Relaxed structures: P-3m1 Sm2O2S(0001) on F-43m AlP(110)

10 cells of Sm2O2S(0001) on 6 of AlP(110), with [1-100] along [1-1-2]; the film is strained by −0.7% and −2.7% in the plane and +1.3% along its normal. The learned potential PET-MAD placed the film on the substrate, for up to three pairs of terminations. DFT then relaxed up to 6 Å on each side of the interface, with the rest of the substrate held and the rest of the film rigid, and the same atoms of each slab alone.

The interface (60 Al, 60 O, 60 P, 30 S and 60 Sm atoms), relaxed in r2SCAN+rVV10:
270
Lattice="3.8633 5.4636 0 -15.4534 10.9272 0 0 0 51.2" pbc="T T F"
P -0.005 1.223 6.671
P -7.732 6.686 6.671
P -3.868 6.686 6.671
P -0.005 6.686 6.671
P -11.595 12.15 6.671
P -7.732 12.15 6.671
Al -1.936 2.326 7.279
Al -9.663 7.79 7.279
Al -5.799 7.79 7.279
Al -1.936 7.79 7.279
Al -13.526 13.253 7.279
Al -9.663 13.253 7.279
Al -0.001 0.003 8.693
Al -7.728 5.466 8.693
Al -3.864 5.466 8.693
Al -0.001 5.466 8.693
Al -11.591 10.93 8.693
Al -7.728 10.93 8.693
P -5.797 4.099 8.788
P -1.934 4.099 8.788
P 1.93 4.099 8.788
P -13.524 9.562 8.788
P -9.66 9.562 8.788
P -5.797 9.562 8.788
P 0 1.342 10.686
Al -1.93 2.717 10.725
P -7.727 6.806 10.686
P -3.863 6.806 10.686
P 0 6.806 10.686
Al -9.657 8.181 10.725
Al -5.794 8.181 10.725
Al -1.93 8.181 10.725
P -11.59 12.269 10.686
P -7.727 12.269 10.686
Al -13.52 13.644 10.725
Al -9.657 13.644 10.725
Al 0 0 12.633
P -5.795 4.098 12.633
P -1.932 4.098 12.633
P 1.932 4.098 12.633
Al -7.727 5.464 12.633
Al -3.863 5.464 12.633
Al 0 5.464 12.633
P -13.522 9.561 12.633
P -9.658 9.561 12.633
P -5.795 9.561 12.633
Al -11.59 10.927 12.633
Al -7.727 10.927 12.633
P 0 1.366 14.565
Al -1.932 2.732 14.565
Al 1.932 2.732 14.565
P -7.727 6.83 14.565
P -3.863 6.83 14.565
P 0 6.83 14.565
Al -9.658 8.195 14.565
Al -5.795 8.195 14.565
Al -1.932 8.195 14.565
P -11.59 12.293 14.565
P -7.727 12.293 14.565
Al -9.658 13.659 14.565
Al 0 0 16.496
P -5.795 4.098 16.496
P -1.932 4.098 16.496
P 1.932 4.098 16.496
Al -7.727 5.464 16.496
Al -3.863 5.464 16.496
Al 0 5.464 16.496
P -13.522 9.561 16.496
P -9.658 9.561 16.496
P -5.795 9.561 16.496
Al -11.59 10.927 16.496
Al -7.727 10.927 16.496
P 0 1.366 18.428
Al -1.932 2.732 18.428
Al 1.932 2.732 18.428
P -7.727 6.83 18.428
P -3.863 6.83 18.428
P 0 6.83 18.428
Al -9.658 8.195 18.428
Al -5.795 8.195 18.428
Al -1.932 8.195 18.428
P -11.59 12.293 18.428
P -7.727 12.293 18.428
Al -9.658 13.659 18.428
P -1.927 4.14 20.311
P 1.964 4.135 20.333
Al -3.896 5.451 20.317
P -9.672 9.534 20.346
Al -3.892 10.87 20.344
Al 0.026 5.489 20.394
P -5.846 9.523 20.418
P -1.94 9.523 20.354
P -13.483 9.582 20.388
Al -15.411 10.944 20.37
Al -7.765 10.924 20.385
Al -11.553 10.954 20.38
Al -1.875 2.763 22.21
P -3.929 6.874 22.233
Al -9.711 8.107 22.232
P 0.08 1.459 22.261
P -7.811 6.726 22.292
Al -1.923 8.126 22.279
P -11.512 12.363 22.297
Al -13.413 13.727 22.267
P 0.071 6.848 22.363
Al -5.942 8.156 22.392
P -7.795 12.26 22.358
Al -9.623 13.777 22.396
Al -3.898 5.085 23.668
P -1.829 4.122 24.091
P -9.751 9.353 24.141
Al -4.025 10.712 24.13
Al -11.422 10.899 24.142
Al 0.071 0.204 24.23
P 2.116 4.035 24.231
Al 0.189 5.308 24.206
P -1.979 9.45 24.167
Al -7.965 10.816 24.25
P -13.466 9.743 24.381
P -5.987 9.364 24.458
O 0.052 1.138 25.829
O -8.056 5.818 25.793
O -11.141 11.573 25.787
O -8.243 11.632 25.864
O 0.324 5.458 26.041
O -2.429 7.38 26.524
O -5.591 5.753 26.557
Sm -0.76 3.332 26.697
O -2.885 3.547 26.725
O -8.944 8.048 26.727
Sm -9.768 13.414 26.672
O -11.838 13.964 26.703
Sm -6.809 7.553 26.835
Sm -13.087 12.174 26.786
Sm -3.095 9.484 26.926
Sm -6.182 11.685 26.912
Sm 2.661 4.949 26.977
Sm -9.755 9.988 26.977
Sm -0.326 7.305 27.137
Sm -3.567 5.625 27.22
S -11.326 8.167 28.678
S -14.237 10.337 28.707
S -1.867 1.523 28.842
S 1.409 3.164 28.766
S -7.58 9.855 28.78
S -1.41 5.363 28.944
S -8.047 5.919 28.917
S -4.627 7.704 28.851
S -10.815 11.901 28.872
S -5.021 3.791 28.991
Sm 0.287 1.392 30.744
Sm -8.97 7.955 30.739
Sm -12.079 10.14 30.733
Sm -8.592 11.78 30.736
Sm -11.681 13.961 30.73
Sm -2.792 3.583 30.772
Sm 0.678 5.222 30.776
Sm -5.89 5.78 30.776
Sm -2.418 7.415 30.773
Sm -5.491 9.6 30.763
O -0.601 3.415 31.368
O 2.876 5.054 31.368
O -3.691 5.601 31.368
O -0.214 7.24 31.368
O -6.782 7.786 31.368
O -3.305 9.425 31.368
O -9.873 9.972 31.368
O -6.396 11.611 31.368
O -12.963 12.157 31.368
O -9.486 13.796 31.368
O 0.29 1.397 33.132
O -2.8 3.582 33.132
O 0.677 5.221 33.132
O -5.891 5.768 33.132
O -2.414 7.407 33.132
O -8.982 7.953 33.132
O -5.505 9.592 33.132
O -12.072 10.139 33.132
O -8.595 11.778 33.132
O -11.686 13.963 33.132
Sm -0.605 3.409 33.749
Sm 2.872 5.048 33.749
Sm -3.696 5.594 33.749
Sm -0.219 7.233 33.749
Sm -6.787 7.779 33.749
Sm -3.309 9.418 33.749
Sm -9.877 9.965 33.749
Sm -6.4 11.604 33.749
Sm -12.968 12.15 33.749
Sm -9.491 13.789 33.749
S -1.892 1.585 35.655
S 1.585 3.224 35.655
S -4.983 3.77 35.655
S -1.506 5.41 35.655
S -8.074 5.956 35.655
S -4.597 7.595 35.655
S -11.164 8.141 35.655
S -7.687 9.78 35.655
S -14.255 10.327 35.655
S -10.778 11.966 35.655
Sm 0.297 1.405 37.56
Sm -2.794 3.59 37.56
Sm 0.683 5.229 37.56
Sm -5.885 5.775 37.56
Sm -2.408 7.415 37.56
Sm -8.975 7.961 37.56
Sm -5.498 9.6 37.56
Sm -12.066 10.146 37.56
Sm -8.589 11.785 37.56
Sm -11.68 13.971 37.56
O -0.601 3.415 38.177
O 2.876 5.054 38.177
O -3.691 5.601 38.177
O -0.214 7.24 38.177
O -6.782 7.786 38.177
O -3.305 9.425 38.177
O -9.873 9.972 38.177
O -6.396 11.611 38.177
O -12.963 12.157 38.177
O -9.486 13.796 38.177
O 0.29 1.397 39.941
O -2.8 3.582 39.941
O 0.677 5.221 39.941
O -5.891 5.768 39.941
O -2.414 7.407 39.941
O -8.982 7.953 39.941
O -5.505 9.592 39.941
O -12.072 10.139 39.941
O -8.595 11.778 39.941
O -11.686 13.963 39.941
Sm -0.607 3.408 40.488
Sm 2.87 5.047 40.488
Sm -3.698 5.594 40.488
Sm -0.221 7.233 40.488
Sm -6.789 7.779 40.488
Sm -3.312 9.418 40.488
Sm -9.879 9.965 40.488
Sm -6.402 11.604 40.488
Sm -12.97 12.15 40.488
Sm -9.493 13.789 40.488
S -1.897 1.582 42.354
S 1.58 3.221 42.354
S -4.987 3.767 42.354
S -1.511 5.406 42.354
S -8.078 5.953 42.354
S -4.601 7.592 42.354
S -11.169 8.138 42.354
S -7.692 9.777 42.354
S -14.259 10.323 42.354
S -10.783 11.963 42.354
Sm 0.291 1.398 44.22
Sm -2.8 3.584 44.22
Sm 0.677 5.223 44.22
Sm -5.89 5.769 44.22
Sm -2.413 7.408 44.22
Sm -8.981 7.955 44.22
Sm -5.504 9.594 44.22
Sm -12.072 10.14 44.22
Sm -8.595 11.779 44.22
Sm -11.685 13.964 44.22
O -0.609 3.405 44.8
O 2.868 5.044 44.8
O -3.7 5.59 44.8
O -0.223 7.229 44.8
O -6.791 7.776 44.8
O -3.313 9.415 44.8
O -9.881 9.961 44.8
O -6.404 11.6 44.8
O -12.972 12.147 44.8
O -9.495 13.786 44.8

The strained slab of P-3m1 Sm2O2S(0001) alone (60 O, 30 S and 60 Sm atoms), relaxed in r2SCAN+rVV10:
150
Lattice="3.8633 5.4636 0 -15.4534 10.9272 0 0 0 32" pbc="T T F"
O 0.296 1.395 6.662
O -2.794 3.581 6.662
O 0.683 5.22 6.662
O -5.885 5.766 6.662
O -2.408 7.405 6.662
O -8.976 7.952 6.662
O -5.499 9.591 6.662
O -12.066 10.137 6.662
O -8.589 11.776 6.662
O -11.68 13.961 6.662
Sm -0.599 3.407 7.282
Sm 2.878 5.046 7.282
Sm -3.69 5.593 7.282
Sm -0.213 7.232 7.282
Sm -6.78 7.778 7.282
Sm -3.303 9.417 7.282
Sm -9.871 9.963 7.282
Sm -6.394 11.603 7.282
Sm -12.962 12.149 7.282
Sm -9.485 13.788 7.282
S -1.888 1.585 9.194
S 1.589 3.224 9.194
S -4.978 3.771 9.194
S -1.501 5.41 9.194
S -8.069 5.956 9.194
S -4.592 7.595 9.194
S -11.16 8.142 9.194
S -7.683 9.78 9.194
S -14.25 10.327 9.194
S -10.773 11.966 9.194
Sm 0.302 1.403 11.103
Sm -2.789 3.589 11.103
Sm 0.688 5.228 11.103
Sm -5.88 5.774 11.103
Sm -2.402 7.413 11.103
Sm -8.97 7.96 11.103
Sm -5.493 9.599 11.103
Sm -12.061 10.145 11.103
Sm -8.584 11.784 11.103
Sm -11.675 13.969 11.103
O -0.592 3.418 11.714
O 2.886 5.057 11.714
O -3.682 5.604 11.714
O -0.205 7.243 11.714
O -6.773 7.789 11.714
O -3.296 9.428 11.714
O -9.864 9.974 11.714
O -6.386 11.614 11.714
O -12.954 12.16 11.714
O -9.477 13.799 11.714
O 0.3 1.399 13.479
O -2.791 3.585 13.479
O 0.686 5.224 13.479
O -5.882 5.77 13.479
O -2.405 7.409 13.479
O -8.972 7.956 13.479
O -5.495 9.595 13.479
O -12.063 10.141 13.479
O -8.586 11.78 13.479
O -11.677 13.966 13.479
Sm -0.596 3.411 14.095
Sm 2.881 5.05 14.095
Sm -3.687 5.597 14.095
Sm -0.21 7.236 14.095
Sm -6.777 7.782 14.095
Sm -3.3 9.421 14.095
Sm -9.868 9.968 14.095
Sm -6.391 11.607 14.095
Sm -12.959 12.153 14.095
Sm -9.482 13.792 14.095
S -1.883 1.588 16.001
S 1.594 3.227 16.001
S -4.974 3.773 16.001
S -1.497 5.412 16.001
S -8.064 5.958 16.001
S -4.587 7.598 16.001
S -11.155 8.144 16.001
S -7.678 9.783 16.001
S -14.246 10.329 16.001
S -10.769 11.969 16.001
Sm 0.306 1.407 17.907
Sm -2.785 3.593 17.907
Sm 0.692 5.232 17.907
Sm -5.875 5.778 17.907
Sm -2.398 7.417 17.907
Sm -8.966 7.963 17.907
Sm -5.489 9.603 17.907
Sm -12.057 10.149 17.907
Sm -8.58 11.788 17.907
Sm -11.67 13.973 17.907
O -0.592 3.418 18.524
O 2.886 5.057 18.524
O -3.682 5.604 18.524
O -0.205 7.243 18.524
O -6.773 7.789 18.524
O -3.296 9.428 18.524
O -9.864 9.974 18.524
O -6.386 11.614 18.524
O -12.954 12.16 18.524
O -9.477 13.799 18.524
O 0.3 1.399 20.288
O -2.791 3.585 20.288
O 0.686 5.224 20.288
O -5.882 5.77 20.288
O -2.405 7.409 20.288
O -8.972 7.956 20.288
O -5.495 9.595 20.288
O -12.063 10.141 20.288
O -8.586 11.78 20.288
O -11.677 13.966 20.288
Sm -0.598 3.411 20.834
Sm 2.879 5.05 20.834
Sm -3.689 5.596 20.834
Sm -0.212 7.236 20.834
Sm -6.779 7.782 20.834
Sm -3.303 9.421 20.834
Sm -9.87 9.967 20.834
Sm -6.393 11.606 20.834
Sm -12.961 12.153 20.834
Sm -9.484 13.792 20.834
S -1.888 1.585 22.701
S 1.589 3.224 22.701
S -4.978 3.77 22.701
S -1.501 5.409 22.701
S -8.069 5.955 22.701
S -4.592 7.594 22.701
S -11.16 8.141 22.701
S -7.683 9.78 22.701
S -14.25 10.326 22.701
S -10.773 11.965 22.701
Sm 0.3 1.401 24.567
Sm -2.791 3.586 24.567
Sm 0.687 5.226 24.567
Sm -5.881 5.772 24.567
Sm -2.404 7.411 24.567
Sm -8.972 7.957 24.567
Sm -5.495 9.596 24.567
Sm -12.062 10.143 24.567
Sm -8.586 11.782 24.567
Sm -11.676 13.967 24.567
O -0.6 3.408 25.147
O 2.877 5.047 25.147
O -3.691 5.593 25.147
O -0.214 7.232 25.147
O -6.781 7.779 25.147
O -3.304 9.418 25.147
O -9.872 9.964 25.147
O -6.395 11.603 25.147
O -12.963 12.149 25.147
O -9.486 13.789 25.147
